Relaxed structures: P42/mnm ZnF2(110) on P42/mnm MgF2(110)

1 cell of ZnF2(110) on 1 of MgF2(110), with [001] along [001]; the film is strained by −2.1% and −3.4% in the plane and +2.2% along its normal. The learned potential PET-MAD placed the film on the substrate, for up to three pairs of terminations. DFT then relaxed up to 6 Å on each side of the interface, with the rest of the substrate held and the rest of the film rigid, and the same atoms of each slab alone.

The interface (48 F, 12 Mg and 12 Zn atoms), relaxed in r2SCAN+rVV10:
72
Lattice="3.0267 0 0 0 6.4861 0 0 0 53.76" pbc="T T F"
F 3.024 0.006 7.309
Mg 1.512 0.001 8.46
F 1.515 2.018 8.508
F 1.515 4.469 8.496
Mg 0.002 3.244 8.715
F 3.025 6.482 9.866
F 0 3.248 10.622
Mg 0 0 11.839
F 1.514 1.288 11.872
Mg 1.513 3.245 11.919
F 1.514 5.201 11.877
F 0 3.243 13.17
F 0 0 13.853
Mg 1.513 0 15.133
F 1.513 1.963 15.133
Mg 0 3.243 15.133
F 1.513 4.523 15.133
F 0 0 16.413
F 0 3.243 17.096
Mg 0 0 18.376
F 1.513 1.28 18.376
Mg 1.513 3.243 18.376
F 1.513 5.206 18.376
F 0 3.243 19.656
F 0 0 20.339
F 1.513 1.962 21.633
Mg 0 3.243 21.629
F 1.513 4.523 21.63
Mg 1.513 6.485 21.628
F 0 6.484 22.916
F 3.026 3.244 23.603
Mg 3.026 0 24.888
F 1.513 1.281 24.887
Mg 1.513 3.243 24.891
F 1.513 5.206 24.893
F 3.026 3.24 26.177
F 3.026 0.006 26.861
Zn 1.512 0.002 28.21
F 1.514 1.958 28.21
Zn 0 3.245 28.205
F 1.514 4.532 28.201
F 3.025 0 29.553
F 3.025 3.247 30.232
Zn 3.025 0.003 31.578
F 1.512 1.291 31.578
Zn 1.512 3.248 31.575
F 1.512 5.204 31.574
F 3.025 3.249 32.918
F 3.026 6.482 33.603
Zn 1.512 0.001 34.952
F 1.513 1.962 34.952
Zn 3.026 3.245 34.952
F 1.512 4.527 34.953
F 3.025 0.006 36.301
F 3.026 3.239 36.986
Zn 3.026 0.002 38.335
F 1.512 1.284 38.337
Zn 1.512 3.244 38.335
F 1.513 5.205 38.335
F 3.025 3.249 39.685
F 3.026 6.482 40.369
Zn 1.513 0.009 41.667
F 1.513 1.965 41.662
Zn 3.025 3.243 41.776
F 1.512 4.54 41.778
F 3.026 0.07 43.019
F 3.026 3.135 43.794
Zn 0.001 6.475 44.981
F 1.514 5.23 45.091
Zn 1.514 3.209 45.263
F 1.513 1.179 45.352
F 0.001 3.282 46.447

The strained slab of P42/mnm ZnF2(110) alone (24 F and 12 Zn atoms), relaxed in r2SCAN+rVV10:
36
Lattice="3.0267 0 0 0 6.4861 0 0 0 33.6" pbc="T T F"
F 0.001 6.414 7.004
F 1.516 2.09 8.024
Zn 1.514 0.05 8.182
F 1.515 4.518 8.434
Zn 0.003 3.266 8.459
F 0 0.17 9.645
F 0 3.133 10.419
F 1.511 5.187 11.629
Zn 3.024 0.004 11.662
F 1.511 1.273 11.806
Zn 1.514 3.23 11.768
F 3.026 3.248 13.067
F 3.026 6.482 13.752
Zn 1.512 0.001 15.101
F 1.513 1.962 15.101
Zn 3.026 3.244 15.101
F 1.512 4.527 15.103
F 3.026 0.005 16.451
F 3.026 3.239 17.135
Zn 3.026 0.001 18.484
F 1.512 1.284 18.486
Zn 1.512 3.244 18.484
F 1.513 5.205 18.484
F 3.026 3.248 19.834
F 3.026 6.482 20.518
Zn 1.514 0.009 21.816
F 1.513 1.965 21.811
Zn 3.026 3.242 21.925
F 1.512 4.539 21.927
F 3.026 0.07 23.168
F 0 3.135 23.943
Zn 0.002 6.475 25.13
F 1.515 5.229 25.24
Zn 1.515 3.209 25.412
F 1.513 1.179 25.502
F 0.001 3.281 26.596
